Relaxed structures from a DFT study of Ga on Al's site in YAl3N4 (Cm)

They can include metastable forms and reference structures, such as a clean host or a free molecule. Learned potentials proposed many of the starting structures, and made any amorphous part.

A periodic cell (Al26GaN36Y9), relaxed in r2SCAN:
72
Lattice="0 -9.8123 0 9.1326 0 5.0285 -8.6343 -4.9061 5.0669" pbc="T T T"
N 0.141 -8.184 1.333
N 0.149 -4.908 1.34
N 0.141 -1.632 1.332
Al 1.844 -8.182 2.076
Al 1.853 -4.907 2.081
Al 1.844 -1.631 2.075
Al -1.338 -8.18 2.447
Al -1.333 -4.907 2.45
Al -1.337 -1.635 2.447
N -1.218 -9.814 3.437
N 4.697 -8.176 3.43
N -1.208 -6.542 3.43
N 4.708 -4.908 3.421
N -1.21 -3.271 3.432
N 4.698 -1.638 3.43
N 1.283 -8.18 3.943
N 1.283 -1.632 3.942
N -4.636 -9.813 3.971
N 7.166 -9.812 3.995
N -4.637 -6.545 3.966
N 1.288 -4.906 3.951
N -4.635 -3.268 3.968
Al -5.525 -11.448 4.482
Al 0.397 -9.813 4.458
Al -5.524 -8.179 4.483
Al 6.304 -8.166 4.467
Al 0.403 -6.547 4.454
Al -5.517 -4.907 4.478
Al 6.318 -4.908 4.452
Al 0.403 -3.267 4.453
Al 6.303 -1.647 4.468
Y 3.203 -8.177 5.043
Y -2.709 -6.551 5.037
Y 3.219 -4.909 5.037
Y -2.705 -3.276 5.043
Y 3.203 -1.64 5.042
Y -2.71 -9.808 5.055
N -2.566 -11.454 6.395
N 3.356 -9.815 6.384
N -2.567 -8.175 6.4
N 3.365 -6.543 6.38
N -2.624 -4.91 6.377
N 3.366 -3.274 6.38
N -5.821 -11.451 6.522
N 0.102 -9.814 6.509
N -5.821 -8.176 6.523
N 6.022 -8.176 6.505
N 0.132 -6.583 6.49
N -5.829 -4.906 6.517
N 6.031 -4.907 6.496
N 0.135 -3.23 6.49
N 6.022 -1.639 6.505
Al -0.861 -11.442 7.134
Al 5.058 -9.813 7.129
Al -0.861 -8.185 7.136
Al 5.064 -6.54 7.125
Ga -0.86 -4.905 7.14
Al 5.064 -3.274 7.126
Al -4.049 -11.451 7.504
Al 1.876 -9.813 7.494
Al -4.05 -8.176 7.507
Al 1.891 -6.548 7.492
Al -4.073 -4.907 7.511
Al 1.892 -3.268 7.494
N 1.999 -11.447 8.481
N 2 -8.18 8.481
N 2.004 -4.908 8.47
N -1.428 -11.448 9.006
N -1.429 -8.176 9.007
Y 0.502 -11.45 10.091
Y 0.503 -8.179 10.09
Y 0.496 -4.907 10.076

A periodic cell (Al26GaN36Y9, charge +2), relaxed in r2SCAN:
72
Lattice="0 -9.8123 0 9.1326 0 5.0285 -8.6343 -4.9061 5.0669" pbc="T T T"
N 0.134 -8.237 1.272
N 0.133 -1.579 1.271
N 0.127 -4.907 1.389
Al 1.845 -8.195 2.035
Al 1.844 -1.618 2.035
Al 1.849 -4.907 2.088
Al -1.325 -8.175 2.448
Al -1.325 -1.638 2.448
Al -1.365 -4.907 2.474
Al 4.451 -9.814 2.614
N -1.224 -9.813 3.406
N 4.718 -4.908 3.405
N 4.603 -8.118 3.456
N -1.285 -6.55 3.504
N -1.285 -3.265 3.504
N 4.603 -1.698 3.455
N -4.601 -9.813 3.934
N 1.261 -8.186 3.876
N 1.26 -1.625 3.876
N -4.565 -6.523 4.03
N 1.296 -4.906 3.962
N -4.568 -3.29 4.03
Al 0.39 -9.812 4.404
Al 6.216 -8.038 4.413
Al 0.41 -6.566 4.388
Al 6.336 -4.907 4.439
Al 0.409 -3.247 4.389
Al 6.217 -1.776 4.411
Al -5.477 -11.443 4.489
Al -5.476 -8.183 4.491
Al -5.534 -4.908 4.519
Y 8.838 -9.813 4.94
Y -2.692 -9.81 5.016
Y 3.122 -11.489 5.091
Y -8.6 -11.439 5.073
Y -8.598 -8.187 5.071
Y 3.121 -8.134 5.091
Y 3.252 -4.907 5.063
Y -2.675 -6.417 5.253
Y -2.679 -3.396 5.252
N -2.569 -11.48 6.381
N 3.374 -9.812 6.359
N 6.074 -8.19 6.427
N -2.569 -8.145 6.381
N 0.243 -6.647 6.432
N 3.428 -6.515 6.443
N 3.426 -3.296 6.442
N 0.243 -3.169 6.433
N 6.074 -1.624 6.427
N -5.838 -11.441 6.497
N 0.123 -9.813 6.485
N -5.838 -8.184 6.497
N -5.744 -4.907 6.532
N 6.066 -4.906 6.484
Ga -0.359 -4.909 6.962
Al -0.83 -11.415 7.112
Al 5.086 -9.812 7.081
Al -0.83 -8.212 7.112
N -2.334 -4.908 7.099
Al 5.134 -6.529 7.161
Al 5.132 -3.284 7.161
Al -4.106 -11.423 7.483
Al 1.921 -9.813 7.508
Al -4.105 -8.203 7.482
Al 1.973 -6.574 7.549
Al 1.973 -3.24 7.55
N 2.039 -11.434 8.496
N 2.041 -8.192 8.495
N -1.708 -4.905 8.539
N 1.907 -4.908 8.541
N -1.396 -11.439 8.967
N -1.395 -8.187 8.968

A periodic cell (Al26GaN36Y9, charge -2), relaxed in r2SCAN:
72
Lattice="0 -9.8123 0 9.1326 0 5.0285 -8.6343 -4.9061 5.0669" pbc="T T T"
N 0.056 -8.145 1.31
N 0.165 -4.907 1.347
N 0.056 -1.672 1.311
N 2.431 -9.811 1.668
Al 1.715 -8.156 2.131
Al 1.86 -4.906 2.096
Al 1.715 -1.656 2.128
Al 4.255 -9.811 2.428
Al -1.378 -8.17 2.447
Al -1.379 -1.643 2.448
Al -1.318 -4.908 2.462
N -1.23 -9.813 3.445
N 4.705 -8.21 3.427
N -1.208 -6.54 3.433
N 4.71 -4.907 3.417
N -1.212 -3.274 3.432
N 4.703 -1.602 3.428
N -4.548 -12.963 3.89
N -4.546 -6.664 3.889
N -4.599 -9.813 3.977
N 1.239 -8.162 3.981
N 1.292 -4.905 3.968
N 1.238 -1.649 3.977
Al 6.342 -8.213 4.426
Al 6.327 -4.908 4.448
Al 6.34 -1.6 4.426
Al -5.465 -11.444 4.477
Al 0.384 -9.812 4.468
Al -5.466 -8.182 4.477
Al 0.394 -6.533 4.507
Al 0.391 -3.279 4.507
Al -5.259 -4.908 4.61
Y 3.191 -8.18 5.034
Y -8.523 -4.909 5.037
Y 3.228 -4.911 5.041
Y 3.186 -1.644 5.033
Y -2.695 -9.813 5.088
Y -2.644 -6.461 5.142
Y -2.643 -3.352 5.141
N -3.84 -4.906 5.833
N -2.535 -11.462 6.435
N 3.364 -9.818 6.379
N -2.536 -8.165 6.434
N 3.429 -6.553 6.35
N 3.43 -3.269 6.351
N 0.308 -12.939 6.519
N 0.124 -9.813 6.53
N 6.033 -8.204 6.466
N 0.305 -6.686 6.524
N 6.068 -4.907 6.477
N 6.037 -1.611 6.467
N -5.829 -11.459 6.551
N -5.828 -8.165 6.55
Ga -0.804 -4.908 6.92
Al -0.807 -11.446 7.143
Al 5.072 -9.815 7.123
Al -0.808 -8.181 7.144
Al 5.118 -6.573 7.115
Al 5.119 -3.243 7.116
Al -4.046 -11.477 7.511
Al 1.905 -9.815 7.51
Al -4.045 -8.149 7.511
Al 2.007 -6.552 7.535
Al 2.009 -3.267 7.537
N 2.05 -11.433 8.51
N 2.05 -8.199 8.509
N 2.184 -4.911 8.522
N -1.419 -11.448 9.005
N -1.423 -8.176 9.006
N -1.376 -4.906 8.99
Y 0.509 -11.432 10.074
Y 0.508 -8.194 10.073

A periodic cell (Al26GaN36Y9, charge -1, atomic moments summing to 0.7 μB), relaxed in r2SCAN:
72
Lattice="0 -9.8123 0 9.1326 0 5.0285 -8.6343 -4.9061 5.0669" pbc="T T T"
N 0.073 -8.156 1.316
N 0.167 -4.907 1.337
N 0.072 -1.659 1.316
N 2.51 -9.812 1.593
Al 1.743 -8.162 2.113
Al 1.862 -4.906 2.087
Al 1.742 -1.651 2.11
Al 4.3 -9.812 2.448
Al -1.37 -8.176 2.443
Al -1.319 -4.908 2.445
Al -1.371 -1.637 2.443
N -1.234 -9.813 3.449
N 4.701 -8.205 3.434
N -1.196 -6.536 3.417
N 4.707 -4.907 3.417
N -1.199 -3.278 3.416
N 4.699 -1.607 3.434
N -4.566 -12.984 3.918
N -4.564 -6.643 3.918
N -4.613 -9.813 3.976
N 1.253 -8.172 3.97
N 1.294 -4.906 3.958
N 1.252 -1.64 3.967
Al 6.329 -8.197 4.432
Al 6.327 -1.615 4.432
Al -5.484 -11.442 4.481
Al 0.382 -9.812 4.468
Al -5.484 -8.185 4.481
Al 0.405 -6.539 4.468
Al 6.321 -4.907 4.451
Al 0.405 -3.275 4.467
Al -5.244 -4.907 4.677
Y 3.196 -8.179 5.043
Y -8.538 -4.907 5.045
Y 3.227 -4.912 5.04
Y 3.191 -1.643 5.043
Y -2.709 -9.814 5.086
Y -2.652 -6.519 5.09
Y -2.651 -3.295 5.09
N -3.669 -4.907 5.893
N -2.546 -11.458 6.434
N 3.363 -9.818 6.384
N -2.547 -8.169 6.434
N 3.414 -6.549 6.362
N 3.415 -3.273 6.362
N 0.237 -12.987 6.508
N -5.829 -11.46 6.542
N 0.117 -9.812 6.527
N -5.829 -8.165 6.541
N 6.032 -8.2 6.469
N 0.236 -6.638 6.51
N 6.056 -4.908 6.482
N 6.034 -1.616 6.469
Ga -0.725 -4.907 7.036
Al -0.83 -11.437 7.149
Al 5.069 -9.815 7.126
Al 5.105 -6.564 7.122
Al 5.106 -3.252 7.122
Al -0.831 -8.188 7.15
Al -4.052 -11.474 7.512
Al 1.898 -9.815 7.505
Al -4.052 -8.153 7.512
Al 2.005 -6.54 7.548
Al 2.007 -3.278 7.549
N 2.035 -11.439 8.497
N 2.035 -8.192 8.497
N 2.16 -4.91 8.531
N -1.425 -11.449 9.008
N -1.427 -8.175 9.008
N -1.395 -4.905 8.956
Y 0.507 -11.438 10.078
Y 0.505 -8.189 10.077

A periodic cell (Al26GaN36Y9, charge -1, atomic moments summing to 0.7 μB), relaxed in r2SCAN:
72
Lattice="0 -9.8123 0 9.1326 0 5.0285 -8.6343 -4.9061 5.0669" pbc="T T T"
N 0.16 -8.164 1.283
N 0.146 -4.913 1.337
N 0.161 -1.664 1.282
Al 1.874 -8.13 2.017
Al 1.875 -1.694 2.016
Al 1.859 -4.912 2.069
Al -1.29 -8.171 2.436
Al -1.354 -4.913 2.43
Al -1.287 -1.655 2.437
N -1.135 -9.819 3.39
N 4.688 -8.19 3.442
N -1.232 -6.534 3.427
N 4.704 -4.914 3.422
N -1.231 -3.292 3.428
N 4.687 -1.636 3.442
N 1.325 -7.974 3.811
N 1.324 -1.846 3.811
N 1.285 -4.909 3.937
N -4.535 -9.818 4.012
N 7.169 -6.565 3.975
N -4.616 -6.543 3.957
N -4.617 -3.28 3.955
N 7.168 -3.257 3.976
Ga 0.613 -9.818 4.411
Al 0.394 -6.501 4.431
Al 0.394 -3.321 4.433
Al -5.474 -11.44 4.481
Al -5.474 -8.197 4.48
Al 6.297 -8.192 4.485
Al -5.506 -4.912 4.464
Al 6.301 -4.912 4.465
Al 6.297 -1.631 4.484
Y 3.142 -11.403 5.033
Y 3.143 -8.233 5.033
Y 3.205 -4.913 5.029
Y -2.58 -9.821 5.059
Y -2.701 -6.549 5.053
Y -2.702 -3.275 5.053
N -2.56 -11.461 6.411
N -2.562 -8.177 6.41
N 3.36 -6.566 6.367
N -2.569 -4.912 6.405
N 3.36 -3.259 6.365
N -5.785 -11.433 6.481
N 3.429 -9.819 6.474
N -5.785 -8.204 6.482
N 6.065 -8.185 6.516
N 0.104 -6.548 6.522
N -5.815 -4.913 6.494
N 6.011 -4.912 6.488
N 0.106 -3.275 6.522
N 6.065 -1.639 6.516
N 0.076 -9.818 6.76
Al 5.062 -6.565 7.112
Al -0.863 -4.912 7.148
Al 5.063 -3.258 7.111
Al -0.872 -11.457 7.187
Al 5.115 -9.819 7.156
Al -0.874 -8.178 7.187
Al -4.049 -11.456 7.513
Al 1.902 -9.819 7.523
Al -4.049 -8.183 7.514
Al 1.898 -6.556 7.491
Al -4.059 -4.913 7.512
Al 1.9 -3.27 7.492
N 2.047 -11.465 8.501
N 2.047 -8.174 8.5
N 2.018 -4.913 8.463
N -1.438 -4.91 9.015
Y 0.5 -11.435 10.054
Y 0.499 -8.204 10.052
Y 0.511 -4.913 10.064

A periodic cell (Al53GaN72Y18), relaxed in r2SCAN:
144
Lattice="-6.4205 -3.2708 -10.0826 -5.9223 -11.4476 0.0128 -11.8446 6.5415 0.0256" pbc="T T T"
Y -12.337 -8.177 -10.068
Y -12.332 -4.903 -10.063
Y -18.253 -3.272 -10.055
Y -12.331 -1.636 -10.068
Y -24.176 -8.176 -10.041
N -12.19 -13.077 -8.725
N -12.193 -9.813 -8.721
N -18.114 -8.178 -8.709
N -12.194 -6.543 -8.72
N -18.112 -4.908 -8.707
N -12.188 -3.269 -8.715
N -18.115 -1.637 -8.708
N -12.193 0.001 -8.722
N -18.113 1.63 -8.712
N -15.448 -9.812 -8.602
N -21.369 -8.178 -8.59
N -9.523 -8.178 -8.613
N -15.446 -6.542 -8.6
N -21.364 -4.901 -8.595
N -9.527 -4.911 -8.619
N -15.445 -3.272 -8.6
N -9.528 -1.63 -8.622
N -15.442 -0.007 -8.608
Al -10.487 -9.81 -7.985
Al -16.409 -8.177 -7.971
Al -22.324 -6.531 -7.97
Al -10.488 -6.543 -7.985
Al -16.407 -4.908 -7.97
Al -10.48 -3.27 -7.98
Al -16.408 -1.64 -7.971
Al -10.488 0.002 -7.985
Al -16.402 1.624 -7.983
Al -13.679 -9.808 -7.617
Al -19.599 -8.178 -7.603
Al -13.678 -6.539 -7.615
Al -19.598 -4.907 -7.603
Al -7.762 -4.917 -7.644
Al -13.676 -3.269 -7.613
Al -19.6 -1.638 -7.603
Al -7.762 -1.622 -7.645
Al -13.677 -0.001 -7.616
N -7.674 -3.27 -6.687
N -13.558 -11.444 -6.632
N -13.556 -8.174 -6.63
N -19.476 -6.543 -6.617
N -7.635 -6.544 -6.644
N -13.553 -4.904 -6.628
N -19.478 -3.273 -6.616
N -13.553 -1.634 -6.627
N -13.554 1.635 -6.63
N -11.054 -9.802 -6.117
N -16.975 -8.179 -6.103
N -11.053 -6.538 -6.116
N -16.974 -4.911 -6.102
N -11.047 -3.269 -6.11
N -16.976 -1.648 -6.104
N -5.105 -1.581 -6.147
N -11.052 -0.001 -6.116
N -16.95 1.579 -6.122
Al -11.945 -11.431 -5.605
Al -11.942 -8.171 -5.605
Al -17.863 -6.545 -5.591
Al -11.939 -4.904 -5.602
Al -17.864 -3.278 -5.589
Ga -6.013 -3.272 -5.612
Al -11.939 -1.635 -5.601
Al -17.866 -0.019 -5.592
Al -11.94 1.634 -5.604
Y -9.127 -9.815 -5.028
Y -15.048 -8.177 -5.014
Y -9.126 -6.543 -5.028
Y -15.047 -4.904 -5.015
Y -9.117 -3.269 -5.026
Y -15.049 -1.633 -5.015
Y -9.125 -0.001 -5.027
Y -15.042 1.639 -5.011
Y -15.042 4.903 -5.01
N -8.978 -11.449 -3.677
N -8.98 -8.179 -3.682
N -14.902 -6.54 -3.668
N -8.979 -4.908 -3.679
N -14.902 -3.268 -3.668
N -8.977 -1.634 -3.677
N -14.9 0.002 -3.665
N -8.979 1.635 -3.681
N -14.905 3.27 -3.658
N -12.235 -8.176 -3.562
N -6.311 -6.543 -3.571
N -12.233 -4.905 -3.56
N -12.232 -1.635 -3.558
N -6.31 0.001 -3.572
N -12.233 1.635 -3.561
N -18.157 -6.543 -3.547
N -18.155 -3.273 -3.547
N -6.312 -3.272 -3.508
Al -7.275 -8.179 -2.944
Al -13.196 -6.541 -2.931
Al -19.117 -4.907 -2.915
Al -7.278 -4.912 -2.932
Al -13.196 -3.27 -2.931
Al -7.276 -1.63 -2.93
Al -13.194 0 -2.929
Al -7.273 1.636 -2.942
Al -13.196 3.27 -2.928
Al -10.466 -8.176 -2.575
Al -16.387 -6.541 -2.562
Al -10.465 -4.905 -2.573
Al -16.386 -3.27 -2.561
Al -4.534 -3.27 -2.566
Al -10.463 -1.635 -2.572
Al -16.385 0.002 -2.559
Al -4.541 0 -2.584
Al -10.464 1.635 -2.575
N -10.342 -9.811 -1.59
N -10.344 -6.542 -1.589
N -16.266 -4.906 -1.577
N -4.415 -4.91 -1.591
N -10.341 -3.27 -1.587
N -16.261 -1.635 -1.577
N -4.416 -1.63 -1.592
N -10.341 0.002 -1.588
N -10.34 3.271 -1.591
N -7.842 -8.176 -1.076
N -13.763 -6.542 -1.063
N -7.846 -4.91 -1.069
N -13.762 -3.272 -1.062
N -7.842 -1.633 -1.066
N -13.758 -0.001 -1.061
N -1.915 0.001 -1.084
N -7.838 1.634 -1.074
N -13.763 3.27 -1.059
Al -8.729 -9.811 -0.564
Al -8.732 -6.543 -0.56
Al -14.652 -4.907 -0.551
Al -8.729 -3.271 -0.558
Al -14.649 -1.635 -0.551
Al -2.804 -1.634 -0.571
Al -8.728 0.001 -0.558
Al -8.727 3.268 -0.564
Al -14.648 1.632 -0.543
Y -5.913 -8.173 0.007
Y -11.838 -6.541 0.025
Y -11.836 -3.272 0.026
Y -11.834 3.267 0.022

A periodic cell (Al53GaN72Y18, charge -2), relaxed in r2SCAN:
144
Lattice="-6.4205 -3.2708 -10.0826 -5.9223 -11.4476 0.0128 -11.8446 6.5415 0.0256" pbc="T T T"
Y -18.25 -6.527 -10.041
Y -12.224 -4.907 -10.036
Y -18.197 -3.274 -10.046
Y -6.414 -3.261 -10.033
Y -12.192 -1.646 -10.005
Y -18.193 -0.003 -10.049
N -12.218 -9.794 -8.759
N -9.618 -5.11 -8.794
N -9.646 -1.431 -8.831
N -12.212 -13.044 -8.709
N -18.126 -8.162 -8.698
N -12.244 -6.603 -8.739
N -18.109 -4.899 -8.68
N -12.089 -3.287 -8.655
N -18.116 -1.64 -8.696
N -12.252 0.053 -8.718
N -18.129 1.624 -8.684
N -15.478 -9.769 -8.598
N -21.377 -8.177 -8.593
N -9.509 -8.231 -8.594
N -15.467 -6.524 -8.565
N -21.361 -4.906 -8.611
N -15.433 -3.255 -8.564
N -15.454 -0.011 -8.616
Al -10.513 -9.823 -8.008
Al -16.418 -8.155 -7.957
Al -10.527 -6.616 -8.028
Al -22.333 -6.518 -7.961
Al -16.409 -1.638 -7.953
Al -10.532 0.07 -8.009
Al -16.406 1.618 -7.964
Al -16.401 -4.893 -7.943
Al -10.274 -3.282 -7.924
Al -7.908 -4.96 -7.788
Al -7.922 -1.569 -7.807
Al -13.695 -9.798 -7.635
Al -19.605 -8.174 -7.588
Al -13.693 -6.547 -7.615
Al -19.605 -4.906 -7.588
Al -13.608 -3.268 -7.597
Al -19.604 -1.645 -7.591
Al -13.703 0.011 -7.602
N -8.433 -3.259 -7.308
N -13.595 -11.456 -6.672
N -7.649 -6.526 -6.666
N -13.577 -8.179 -6.621
N -19.466 -6.541 -6.6
N -13.536 -4.913 -6.624
N -19.477 -3.278 -6.596
N -13.54 -1.625 -6.61
N -13.547 1.646 -6.606
N -5.033 -1.542 -6.168
N -11.095 -9.808 -6.146
N -16.967 -8.175 -6.088
N -11.06 -6.552 -6.14
N -16.966 -4.904 -6.077
N -16.992 -1.646 -6.094
N -11.034 0.004 -6.116
N -16.869 1.54 -6.134
N -11.027 -3.27 -6.033
Al -11.957 -11.47 -5.641
Al -11.955 -8.172 -5.617
Al -17.853 -6.543 -5.574
Al -6.02 -6.521 -5.634
Al -11.909 -4.884 -5.598
Al -17.867 -3.274 -5.568
Ga -6.1 -3.277 -5.585
Al -11.906 -1.656 -5.584
Al -11.926 1.629 -5.594
Y -9.169 -9.812 -5.051
Y -8.92 -3.26 -5.113
Y -15.041 -8.198 -4.993
Y -9.133 -6.504 -5.049
Y -15.024 -4.905 -5.014
Y -15.055 -1.632 -5.018
Y -9.101 -0.035 -5.007
Y -15.03 1.637 -4.977
Y -15.034 4.888 -4.985
N -8.936 -11.432 -3.699
N -8.967 -8.158 -3.726
N -14.888 -6.54 -3.667
N -8.966 -4.873 -3.692
N -14.881 -3.27 -3.666
N -8.929 -1.672 -3.656
N -14.859 -0.02 -3.654
N -8.935 1.612 -3.666
N -12.231 -8.174 -3.579
N -6.284 -6.522 -3.556
N -6.29 -0.022 -3.573
N -12.194 1.623 -3.553
N -14.884 3.26 -3.615
N -18.13 -6.548 -3.534
N -12.224 -4.912 -3.543
N -18.129 -3.26 -3.539
N -12.199 -1.632 -3.531
Al -7.262 -8.145 -2.976
N -6.274 -3.296 -2.985
Al -13.179 -6.539 -2.932
Al -19.092 -4.895 -2.911
Al -7.291 -4.88 -2.873
Al -13.171 -3.271 -2.929
Al -13.158 -0.018 -2.915
Al -7.225 1.612 -2.92
Al -13.166 3.252 -2.917
Al -7.246 -1.674 -2.83
Al -10.462 -8.162 -2.614
Al -10.435 -4.88 -2.576
Al -16.366 -3.276 -2.556
Al -10.417 -1.652 -2.567
Al -4.515 -0.002 -2.612
Al -10.424 1.619 -2.567
Al -16.364 -6.544 -2.55
Al -4.487 -3.284 -2.459
Al -16.342 -0.001 -2.546
N -10.338 -9.796 -1.667
N -10.352 -6.547 -1.609
N -16.265 -4.91 -1.558
N -10.325 -3.262 -1.552
N -16.225 -1.646 -1.575
N -4.336 -1.583 -1.601
N -10.284 0.001 -1.575
N -10.289 3.256 -1.595
N -4.302 -4.966 -1.536
N -7.821 -8.144 -1.126
N -13.762 -6.539 -1.065
N -13.748 -3.286 -1.06
N -1.884 0.026 -1.087
N -13.69 3.242 -1.058
N -7.92 -4.934 -1.022
N -7.817 -1.601 -0.963
N -13.691 -0.034 -1.043
N -7.746 1.636 -1.034
Al -8.732 -9.764 -0.637
Al -8.753 -6.551 -0.552
Al -2.768 -1.656 -0.596
Al -8.675 3.25 -0.554
Al -14.647 -4.909 -0.54
Al -8.711 -3.252 -0.513
Al -14.621 -1.642 -0.543
Al -8.673 0.019 -0.512
Al -14.581 1.599 -0.501
Y -5.935 -4.901 -0.073
Y -5.906 -8.166 -0.019
Y -11.84 -6.515 0.012

A periodic cell (Al26GaN36Y9, charge -2), relaxed in r2SCAN:
72
Lattice="0 -9.8123 0 9.1326 0 5.0285 -8.6343 -4.9061 5.0669" pbc="T T T"
Y 0.031 -0.003 0.021
N 0.164 -8.078 1.235
N 0.167 -1.736 1.241
N 0.16 -4.908 1.275
Al 1.862 -8.121 2.011
Al 1.86 -4.905 2.036
Al 1.864 -1.691 2.013
Al -1.361 -8.126 2.3
Al -1.362 -1.683 2.301
Al -1.309 -4.906 2.414
N -1.369 -9.81 3.044
N 4.657 -8.199 3.427
N -1.214 -6.548 3.399
N -1.213 -3.263 3.397
N 4.659 -1.61 3.426
N 4.686 -4.905 3.458
N 1.349 -8.079 3.828
N 1.354 -1.733 3.831
N 1.251 -4.904 3.914
N -4.532 -9.81 4.013
N 7.201 -9.811 3.982
N 7.06 -6.6 4.031
N -4.535 -6.512 3.985
N -4.536 -3.297 3.987
N 7.061 -3.211 4.033
Ga 0.28 -9.814 4.383
Al 0.407 -6.559 4.408
Al 0.408 -3.251 4.408
Al -5.401 -11.462 4.547
Al -5.4 -8.16 4.547
Al 6.255 -8.204 4.488
Al -5.469 -4.906 4.485
Al 6.277 -4.906 4.502
Al 6.256 -1.607 4.487
Y -2.493 -9.814 4.986
Y 3.159 -4.908 5.018
Y -2.627 -13.064 5.086
Y 3.168 -11.424 5.065
Y 3.162 -8.204 5.065
Y -2.627 -6.56 5.088
N -2.539 -11.406 6.419
N 3.37 -9.813 6.447
N -2.538 -8.22 6.421
N 3.368 -6.527 6.368
N -2.554 -4.906 6.426
N 3.366 -3.29 6.37
N -5.75 -11.428 6.526
N -5.749 -8.195 6.523
N 5.964 -8.149 6.464
N -5.829 -4.906 6.471
N 6.032 -4.904 6.52
N 5.962 -1.664 6.462
N 0.117 -6.567 6.561
N 0.116 -3.244 6.56
Al 5.069 -6.527 7.123
Al 5.066 -3.283 7.125
Al 5.115 -9.811 7.165
Al -0.849 -4.906 7.185
Al -0.872 -11.376 7.268
Al -0.873 -8.247 7.271
Al -4.022 -11.437 7.53
Al -4.022 -8.186 7.53
Al 1.929 -6.541 7.524
Al -4.087 -4.905 7.493
Al 1.927 -3.272 7.526
N 0.147 -9.812 7.625
Al 2.004 -9.812 7.708
N 2.04 -4.907 8.493
N 2.191 -11.527 8.557
N 2.192 -8.098 8.558
Y 0.477 -11.378 9.909
Y 0.479 -8.244 9.912

A periodic cell (Al26GaN36Y9), relaxed in HSE06:
72
Lattice="0 -9.8123 0 9.1326 0 5.0285 -8.6343 -4.9061 5.0669" pbc="T T T"
N 0.143 -8.174 1.333
N 0.144 -4.908 1.33
N 0.142 -1.641 1.333
Al 1.854 -8.167 2.068
Al 1.85 -4.905 2.075
Al 1.854 -1.644 2.068
Al -1.349 -8.169 2.429
Al -1.336 -4.908 2.442
Al -1.35 -1.647 2.429
N -1.26 -9.814 3.393
N 4.707 -8.18 3.42
N -1.221 -6.544 3.432
N 4.705 -4.907 3.424
N -1.221 -3.273 3.431
N 4.707 -1.636 3.419
N 1.312 -8.13 3.932
N 1.282 -4.904 3.946
N 1.312 -1.678 3.932
N -4.638 -9.81 3.963
N -4.633 -6.539 3.961
N -4.633 -3.272 3.96
Al 6.32 -8.175 4.445
Al 6.32 -1.636 4.444
Al -5.522 -11.45 4.477
Ga 0.398 -9.811 4.465
Al -5.524 -8.173 4.477
Al 0.396 -6.532 4.454
Al -5.525 -4.906 4.472
Al 6.317 -4.906 4.45
Al 0.396 -3.278 4.454
Y -2.71 -9.818 5.044
Y 3.22 -8.175 5.038
Y -2.709 -6.543 5.048
Y 3.208 -4.909 5.03
Y -2.709 -3.266 5.047
Y 3.221 -1.639 5.038
Y -8.626 -4.908 5.064
N -2.568 -11.449 6.387
N 3.352 -9.814 6.38
N -2.568 -8.179 6.385
N 3.352 -6.54 6.374
N -2.567 -4.906 6.386
N 3.352 -3.276 6.373
N -5.817 -11.445 6.513
N -5.816 -8.179 6.513
N 6.013 -8.174 6.482
N 0.099 -6.541 6.505
N -5.822 -4.906 6.517
N 6.024 -4.906 6.492
N 0.1 -3.27 6.505
N 6.014 -1.638 6.481
N 0.099 -9.811 6.562
Al -0.868 -11.45 7.139
Al 5.06 -9.813 7.122
Al -0.868 -8.173 7.139
Al 5.057 -6.538 7.117
Al -0.863 -4.905 7.134
Al 5.057 -3.274 7.117
Al -4.046 -11.448 7.501
Al 1.884 -9.814 7.502
Al -4.045 -8.179 7.501
Al 1.876 -6.543 7.488
Al -4.046 -4.907 7.498
Al 1.877 -3.273 7.489
N 2.001 -11.452 8.481
N 1.999 -8.175 8.48
N 1.993 -4.908 8.477
N -1.426 -11.447 9.007
N -1.426 -8.175 9.007
N -1.423 -4.904 9.007
Y 0.503 -11.449 10.086
Y 0.503 -8.177 10.086

A periodic cell (Al26GaN36Y9, charge -1, net moment 1 μB), relaxed in HSE06:
72
Lattice="0 -9.8123 0 9.1326 0 5.0285 -8.6343 -4.9061 5.0669" pbc="T T T"
Y -0.027 -9.812 0.077
N 0.129 -4.907 1.309
N 0.145 -8.143 1.379
N 0.144 -1.67 1.376
Al 1.863 -8.162 2.116
Al 1.832 -4.904 2.063
Al 1.86 -1.646 2.115
Al -1.471 -8.117 2.305
Al -1.472 -1.701 2.302
Al -1.338 -4.908 2.443
N -1.916 -9.815 2.843
N 4.701 -8.172 3.369
N -1.235 -6.561 3.419
N 4.712 -4.908 3.434
N -1.235 -3.255 3.419
N 4.7 -1.643 3.37
N 1.227 -4.902 3.925
N -4.607 -9.81 4.047
N 1.394 -8.127 3.993
N -4.622 -6.522 3.969
N -4.622 -3.288 3.968
N 1.384 -1.672 3.993
Al 6.307 -8.146 4.398
Al 6.306 -1.664 4.398
Al -5.482 -11.443 4.509
Al -5.482 -8.181 4.509
Al 0.393 -6.562 4.455
Al -5.539 -4.906 4.495
Al 6.323 -4.905 4.457
Al 0.391 -3.245 4.456
Ga 0.49 -9.804 4.645
Y -2.553 -9.812 4.955
Y 3.155 -4.91 4.987
Y -2.699 -13.077 5.052
Y 3.334 -11.444 5.111
Y 3.34 -8.185 5.115
Y -2.697 -6.553 5.052
N 5.917 -8.024 6.326
N 5.918 -1.79 6.325
N -2.544 -11.417 6.368
N -2.545 -8.21 6.37
N 3.307 -6.486 6.387
N -2.561 -4.908 6.382
N 3.305 -3.332 6.384
N -5.818 -11.442 6.536
N 3.464 -9.817 6.463
N -5.82 -8.18 6.536
N 0.094 -6.544 6.521
N -5.839 -4.905 6.523
N 6.024 -4.906 6.495
N 0.093 -3.268 6.521
N 0.194 -9.813 6.758
Al 5.022 -6.487 7.101
Al -0.863 -4.906 7.147
Al 5.021 -3.325 7.099
Al -0.848 -11.432 7.156
Al 5.291 -9.814 7.187
Al -0.848 -8.193 7.155
Al -4.036 -11.427 7.476
Al -4.038 -8.201 7.477
Al 1.863 -6.531 7.518
Al -4.059 -4.908 7.48
Al 1.863 -3.289 7.517
Al 1.988 -9.817 7.581
N 2.053 -11.48 8.518
N 2.053 -8.154 8.518
N 1.953 -4.91 8.537
N -1.414 -11.44 8.997
N -1.414 -8.181 8.996
N -1.427 -4.905 9.013
Y 0.521 -11.454 10.07
Y 0.521 -8.17 10.07
